Relaxed crystal structures

BaPdAl2O5 (Pmmn), relaxed in r2SCAN:
{"group": "Pmmn", "origin": 2, "cell": {"a": 5.27, "b": 8.395, "c": 6.335}, "sites": [["Ba", "2a", 0.25, 0.25, 0.0393], ["Pd", "2b", 0.25, 0.75, 0.6739], ["Al", "4e", 0.25, 0.06, 0.5298], ["O", "2a", 0.25, 0.25, 0.6428], ["O", "8g", 0.0068, 0.5637, 0.6765]]}

BaPdAl2O5 (C2221), relaxed in r2SCAN:
{"group": "C222_1", "cell": {"a": 23.362, "b": 5.282, "c": 8.501}, "sites": [["Ba", "4a", 0.659, 0, 0], ["Ba", "4a", 0.3609, 0, 0], ["Pd", "4a", 0.9496, 0, 0], ["Pd", "4b", 0, 0.5128, 0.25], ["Al", "8c", 0.0843, 0.0211, 0.1941], ["Al", "8c", 0.2171, -0.0351, 0.2956], ["O", "4a", 0.0657, 0, 0], ["O", "4a", 0.7889, 0, 0], ["O", "8c", 0.158, 0.0814, 0.1949], ["O", "8c", 0.058, 0.2595, 0.3206], ["O", "8c", 0.0621, 0.7613, 0.3115], ["O", "8c", 0.2796, 0.1342, 0.2431]]}

BaPdAl2O5 (C2), relaxed in r2SCAN:
{"group": "C2", "cell": {"a": 43.897, "b": 5.29, "c": 9.062, "beta": 94.43}, "sites": [["Ba", "4c", 0.1041, 0.5309, 0.1692], ["Ba", "4c", 0.0962, 0.4918, 0.6979], ["Ba", "4c", 0.1977, -0.0247, 0.2415], ["Ba", "4c", 0.2001, 0, 0.7327], ["Pd", "4c", 0.9973, 0.0528, 0.3331], ["Pd", "4c", 0.0352, 0.543, 0.1778], ["Pd", "4c", 0.033, 0.5493, 0.5153], ["Pd", "4c", 0.0346, 0.5473, 0.8453], ["Al", "4c", 0.0645, 1.0088, 0.0236], ["Al", "4c", 0.0638, 0.043, 0.3641], ["Al", "4c", 0.1307, -0.0353, 0.5228], ["Al", "4c", 0.1317, -0.0107, 0.9009], ["Al", "4c", 0.1646, 0.4735, 0.4122], ["Al", "4c", 0.1669, 0.4848, 0.0223], ["Al", "4c", 0.2337, 0.5102, 0.5496], ["Al", "4c", 0.2348, 0.5166, 0.9318], ["O", "4c", 0.0506, 0.318, 0.0126], ["O", "4c", 0.0345, 0.7919, 0.0148], ["O", "4c", 0.0357, 0.2918, 0.348], ["O", "4c", 0.0337, 0.8051, 0.3471], ["O", "4c", 0.0375, 0.2998, 0.6803], ["O", "4c", 0.035, 0.7961, 0.6797], ["O", "4c", 0.0832, 0.0167, 0.2043], ["O", "4c", 0.093, 0.0808, 0.503], ["O", "4c", 0.0944, 0.8924, 0.9235], ["O", "4c", 0.1388, -0.0738, 0.7158], ["O", "4c", 0.1602, 0.1631, 0.4723], ["O", "4c", 0.1324, 0.6619, 0.44], ["O", "4c", 0.1594, 0.8115, 1.0066], ["O", "4c", 0.1349, 0.3169, 0.9413], ["O", "4c", 0.1684, 0.4442, 0.2181], ["O", "4c", 0.1978, 0.628, 0.4848], ["O", "4c", 0.1999, 0.3657, 0.9553], ["O", "4c", 0.2377, 0.5663, 0.7414], ["O", "4c", 0.2366, 0.1809, 0.5235], ["O", "4c", 0.2345, 0.8189, 1.0113]]}

BaPdAl2O5 (C2), relaxed in r2SCAN:
{"group": "C2", "cell": {"a": 44.943, "b": 5.288, "c": 8.813, "beta": 87.96}, "sites": [["Ba", "4c", 0.1017, 0.5197, 0.2733], ["Ba", "4c", 0.0917, 0.5137, 0.8065], ["Ba", "4c", 0.2002, 1, 0.2685], ["Ba", "4c", 0.2019, 0.0086, 0.7637], ["Pd", "4c", 0.0266, 0.0044, 0.889], ["Pd", "4c", 0.0185, 0.004, 0.3642], ["Pd", "4c", 0.0216, 0.4955, 0.1288], ["Pd", "4c", 0.0263, 0.5108, 0.6136], ["Al", "4c", 0.0698, 0.9869, 0.103], ["Al", "4c", 0.0708, 0.0342, 0.4756], ["Al", "4c", 0.1348, 0.9673, 0.5967], ["Al", "4c", 0.1366, -0.0162, 0.9683], ["Al", "4c", 0.1647, 0.4774, 0.4602], ["Al", "4c", 0.166, 0.4835, 0.071], ["Al", "4c", 0.2325, 0.5112, 0.5534], ["Al", "4c", 0.2332, 0.5101, 0.9471], ["O", "4c", 0.9944, 0.2527, 0.248], ["O", "4c", 0.9952, 0.7504, 0.2405], ["O", "4c", 0.0518, 0.2495, 0.0196], ["O", "4c", 0.0463, 0.7533, 0.024], ["O", "4c", 0.044, 0.2726, 0.4634], ["O", "4c", 0.0473, 0.7685, 0.4822], ["O", "4c", 0.0844, 0.0245, 0.284], ["O", "4c", 0.0987, 0.0988, 0.5987], ["O", "4c", 0.1016, 0.861, 1.013], ["O", "4c", 0.1436, 0.8905, 0.7811], ["O", "4c", 0.1634, 0.1746, 0.5391], ["O", "4c", 0.1337, 0.6745, 0.5004], ["O", "4c", 0.164, 0.8161, 0.0631], ["O", "4c", 0.1357, 0.3174, -0.0074], ["O", "4c", 0.1626, 0.4138, 0.2654], ["O", "4c", 0.1986, 0.6303, 0.4917], ["O", "4c", 0.2001, 0.358, 1.0057], ["O", "4c", 0.2325, 0.5539, 0.7502], ["O", "4c", 0.2369, 0.1845, 0.5205], ["O", "4c", 0.2361, 0.8142, 0.0234]]}

BaPdAl2O5 (Cmcm), relaxed in r2SCAN:
{"group": "Cmcm", "cell": {"a": 5.19, "b": 11.039, "c": 8.349}, "sites": [["Ba", "4c", 0, 0.0289, 0.25], ["Pd", "4c", 0, 0.3489, 0.25], ["Al", "8f", 0, 0.2741, 0.5636], ["O", "4c", 0, 0.6527, 0.25], ["O", "16h", 0.2496, 0.1504, 0.5652]]}

BaPdAl2O5 (I212121), relaxed in r2SCAN:
{"group": "I2_12_12_1", "cell": {"a": 34.776, "b": 5.218, "c": 8.508}, "sites": [["Ba", "4a", 0.8771, 0, 0.25], ["Ba", "4a", 0.6075, 0, 0.25], ["Ba", "4a", 0.2488, 0, 0.25], ["Pd", "4a", 0.4591, 0, 0.25], ["Pd", "8d", 0.0237, 0.5234, 0.4183], ["Al", "8d", 0.0731, 0.0414, 0.4491], ["Al", "8d", 0.1616, 0.9981, 0.5519], ["Al", "8d", 0.206, 0.4959, 0.4531], ["O", "4c", 0, 0.25, 0.275], ["O", "4a", 0.0735, 0, 0.25], ["O", "4a", 0.3456, 0, 0.25], ["O", "4a", 0.7948, 0, 0.25], ["O", "8d", 0.0482, 0.2658, 0.5693], ["O", "8d", 0.0558, 0.7693, 0.5544], ["O", "8d", 0.1208, 0.1439, 0.4758], ["O", "8d", 0.2038, 0.1718, 0.508], ["O", "8d", 0.1648, 0.6718, 0.5022], ["O", "4b", 0.25, 0.3592, 0]]}

BaPdAl2O5 (C2), relaxed in r2SCAN:
{"group": "C2", "cell": {"a": 25.045, "b": 5.281, "c": 8.53, "beta": 109.05}, "sites": [["Ba", "4c", 0.1598, 0.5095, 0.1669], ["Ba", "4c", 0.1435, 0.5, 0.652], ["Pd", "4c", 0.059, -0.0033, 0.5613], ["Pd", "4c", 0.0017, 0.4952, 0.3161], ["Al", "4c", 0.0866, 0.0067, 0.2797], ["Al", "4c", 0.0847, 0.9814, 0.894], ["Al", "4c", 0.2173, 0.9567, 0.5119], ["Al", "4c", 0.2171, 0.0329, 0.9206], ["O", "4c", 0.0648, 0.249, 0.3878], ["O", "4c", 0.0669, 0.7488, 0.3843], ["O", "4c", 0.0643, 0.2418, 0.7534], ["O", "4c", 0.0606, 0.7441, 0.7412], ["O", "4c", 0.0667, -0.0121, 0.0696], ["O", "4c", 0.16, 0.0562, 0.3464], ["O", "4c", 0.1577, 0.9155, 0.9588], ["O", "4c", 0.2115, 0.0064, 0.7097], ["O", "4c", 0.2211, 0.6232, 0.4848], ["O", "4c", 0.2215, 0.3617, 0.9687]]}

BaPdAl2O5 (C2), relaxed in r2SCAN:
{"group": "C2", "cell": {"a": 44.282, "b": 5.332, "c": 8.85, "beta": 87.36}, "sites": [["Ba", "4c", 0.0986, 0.5792, 0.2897], ["Ba", "4c", 0.0926, 0.53, 0.8105], ["Ba", "4c", 0.1991, 0.0086, 0.2613], ["Ba", "4c", 0.2031, 0.0005, 0.7592], ["Pd", "4c", 0.0273, 0.0824, 0.8906], ["Pd", "4c", 0.0177, 0.0842, 0.3605], ["Pd", "4c", 0.0214, 0.5857, 0.1294], ["Pd", "4c", 0.0268, 0.5846, 0.6114], ["Al", "4c", 0.0711, 0.0875, 0.0955], ["Al", "4c", 0.0707, 0.0913, 0.4701], ["Al", "4c", 0.1348, 0.9937, 0.5957], ["Al", "4c", 0.137, -0.0173, 0.9606], ["Al", "4c", 0.1658, 0.5064, 0.4654], ["Al", "4c", 0.1661, 0.4949, 0.0756], ["Al", "4c", 0.2325, 0.5091, 0.5581], ["Al", "4c", 0.2324, 0.5083, 0.9498], ["O", "4c", 0.9939, 0.3356, 0.2428], ["O", "4c", 0.9938, 0.8326, 0.2437], ["O", "4c", 0.0482, 0.3325, 0.0258], ["O", "4c", 0.0503, 0.8325, 0.0225], ["O", "4c", 0.0449, 0.3401, 0.4625], ["O", "4c", 0.0459, 0.8354, 0.4706], ["O", "4c", 0.085, 0.0785, 0.2778], ["O", "4c", 0.0988, 0.1374, 0.5942], ["O", "4c", 0.1027, 0.1412, -0.0222], ["O", "4c", 0.1423, 0.8823, 0.7746], ["O", "4c", 0.1634, 0.2079, 0.5468], ["O", "4c", 0.1343, 0.7107, 0.4926], ["O", "4c", 0.166, 0.1894, 0.0017], ["O", "4c", 0.134, 0.6896, 0.0541], ["O", "4c", 0.1671, 0.4517, 0.2706], ["O", "4c", 0.1993, 0.663, 0.5089], ["O", "4c", 0.1989, 0.6586, 0.0146], ["O", "4c", 0.2311, 0.4628, 0.7541], ["O", "4c", 0.2364, 0.2091, 0.4785], ["O", "4c", 0.2367, 0.2096, 0.0281]]}

BaPdAl2O5 (Ama2), relaxed in r2SCAN:
{"group": "Ama2", "cell": {"a": 8.5, "b": 23.295, "c": 5.276}, "sites": [["Ba", "4b", 0.25, 0.1407, 0], ["Ba", "4b", 0.25, 0.3435, 0.4688], ["Pd", "4a", 0, 0, 0.9564], ["Pd", "4b", 0.25, 0.0504, 0.4679], ["Al", "8c", 0.0461, 0.2172, 0.5156], ["Al", "8c", 0.0552, 0.4152, 0.9546], ["O", "4b", 0.25, 0.21, 0.4865], ["O", "4b", 0.25, 0.4326, 0.9862], ["O", "8c", 0.0029, 0.2199, 0.8446], ["O", "8c", 0.0522, 0.3415, 0.8868], ["O", "8c", 0.0654, 0.0641, 0.7134], ["O", "8c", 0.067, 0.0565, 0.2151]]}

BaPdAl2O5 (Cmcm), relaxed in r2SCAN:
{"group": "Cmcm", "cell": {"a": 5.208, "b": 10.938, "c": 9.094}, "sites": [["Ba", "4c", 0, 0.4617, 0.25], ["Pd", "4a", 0, 0, 0], ["Al", "8f", 0, 0.7366, 0.0629], ["O", "4c", 0, 0.701, 0.25], ["O", "16h", 0.2437, 0.1416, -0.0264]]}

BaPdAl2O5 (Pc), relaxed in r2SCAN:
{"group": "Pn", "cell": {"a": 5.333, "b": 22.119, "c": 8.851, "beta": 90.09}, "sites": [["Ba", "2a", 0.579, 0.1976, 0.312], ["Ba", "2a", 0.5294, 0.1846, 0.8328], ["Ba", "2a", 0.0083, 0.398, 0.3085], ["Ba", "2a", -0.0005, 0.4063, 0.8068], ["Pd", "2a", 0.0825, 0.054, 0.8947], ["Pd", "2a", 0.0846, 0.0354, 0.3726], ["Pd", "2a", 0.5852, 0.0426, 0.1414], ["Pd", "2a", 0.585, 0.0542, 0.6154], ["Al", "2a", 0.0868, 0.1413, 0.1118], ["Al", "2a", 0.0916, 0.1426, 0.4864], ["Al", "2a", 0.9926, 0.2701, 0.6271], ["Al", "2a", 0.9825, 0.2736, 0.9922], ["Al", "2a", 0.5052, 0.3316, 0.5041], ["Al", "2a", 0.4952, 0.3324, 0.1141], ["Al", "2a", 0.5082, 0.4649, 0.6125], ["Al", "2a", 0.5077, 0.465, 0.0041], ["O", "2a", 0.3371, 0.9875, 0.2525], ["O", "2a", 0.8309, 0.9877, 0.2531], ["O", "2a", 0.3321, 0.0953, 0.0387], ["O", "2a", 0.8323, 0.0991, 0.0359], ["O", "2a", 0.3406, 0.0911, 0.4741], ["O", "2a", 0.8362, 0.093, 0.4827], ["O", "2a", 0.0783, 0.1703, 0.2967], ["O", "2a", 0.139, 0.1986, 0.6171], ["O", "2a", 0.1378, 0.2046, 0.0002], ["O", "2a", 0.882, 0.2849, 0.8077], ["O", "2a", 0.2056, 0.3273, 0.5834], ["O", "2a", 0.7091, 0.2685, 0.5242], ["O", "2a", 0.1896, 0.3315, 0.0404], ["O", "2a", 0.6894, 0.268, 0.0849], ["O", "2a", 0.4526, 0.3343, 0.3094], ["O", "2a", 0.6619, 0.3983, 0.5561], ["O", "2a", 0.6584, 0.3981, 0.0611], ["O", "2a", 0.4612, 0.4622, 0.8083], ["O", "2a", 0.2088, 0.4731, 0.5332], ["O", "2a", 0.2092, 0.4734, 0.0837]]}

BaPdAl2O5 (Cmcm), relaxed in HSE06:
{"group": "Cmcm", "cell": {"a": 5.205, "b": 10.88, "c": 9.106}, "sites": [["Ba", "4c", 0, 0.4596, 0.25], ["Pd", "4a", 0, 0, 0], ["Al", "8f", 0, 0.7359, 0.0629], ["O", "4c", 0, 0.699, 0.25], ["O", "16h", 0.2431, 0.1411, -0.0274]]}

BaPdAl2O5 (C2), relaxed in HSE06:
{"group": "C2", "cell": {"a": 44.496, "b": 5.31, "c": 8.85, "beta": 87.42}, "sites": [["Ba", "4c", 0.0992, 0.5792, 0.2916], ["Ba", "4c", 0.0923, 0.5247, 0.8138], ["Ba", "4c", 0.1997, 0.0065, 0.2599], ["Ba", "4c", 0.2021, 0.0003, 0.7588], ["Pd", "4c", 0.0271, 0.0821, 0.889], ["Pd", "4c", 0.0178, 0.0848, 0.3602], ["Pd", "4c", 0.0216, 0.5851, 0.1294], ["Pd", "4c", 0.0265, 0.5853, 0.6126], ["Al", "4c", 0.0705, 0.0864, 0.0946], ["Al", "4c", 0.0702, 0.0918, 0.4697], ["Al", "4c", 0.1345, 0.9943, 0.5956], ["Al", "4c", 0.1366, -0.0212, 0.9607], ["Al", "4c", 0.166, 0.5053, 0.465], ["Al", "4c", 0.1661, 0.4899, 0.0766], ["Al", "4c", 0.2325, 0.507, 0.5578], ["Al", "4c", 0.2323, 0.5045, 0.9501], ["O", "4c", 0.9942, 0.3353, 0.2428], ["O", "4c", 0.9942, 0.8328, 0.2434], ["O", "4c", 0.0478, 0.3308, 0.0238], ["O", "4c", 0.0496, 0.8334, 0.021], ["O", "4c", 0.0444, 0.34, 0.4648], ["O", "4c", 0.0453, 0.8375, 0.4729], ["O", "4c", 0.0843, 0.0782, 0.2772], ["O", "4c", 0.0987, 0.1373, 0.5916], ["O", "4c", 0.1024, 0.1371, -0.0211], ["O", "4c", 0.1413, 0.878, 0.7745], ["O", "4c", 0.163, 0.2111, 0.5524], ["O", "4c", 0.1351, 0.7148, 0.4884], ["O", "4c", 0.1656, 0.1853, 0.0002], ["O", "4c", 0.1341, 0.6857, 0.0555], ["O", "4c", 0.1671, 0.4411, 0.2711], ["O", "4c", 0.1996, 0.6607, 0.5062], ["O", "4c", 0.1989, 0.6522, 0.0169], ["O", "4c", 0.2307, 0.4645, 0.7541], ["O", "4c", 0.2363, 0.2045, 0.48], ["O", "4c", 0.2367, 0.2023, 0.0251]]}

BaPdAl2O5 (P21/c), relaxed in r2SCAN:
{"group": "P2_1/c", "cell": {"a": 10.774, "b": 9.185, "c": 5.651, "beta": 94.67}, "sites": [["Ba", "4e", 0.1674, 0.0754, 0.3786], ["Pd", "4e", 0.0974, 0.7428, 0.5696], ["Al", "4e", 0.366, 0.6906, 0.3246], ["Al", "4e", 0.3882, 0.1674, 0.8439], ["O", "4e", 0.025, 0.1942, 0.6959], ["O", "4e", 0.2304, 0.7023, 0.8427], ["O", "4e", 0.3252, 0.222, 0.108], ["O", "4e", 0.3475, 0.5085, 0.263], ["O", "4e", 0.4498, 0.7145, 0.6097]]}
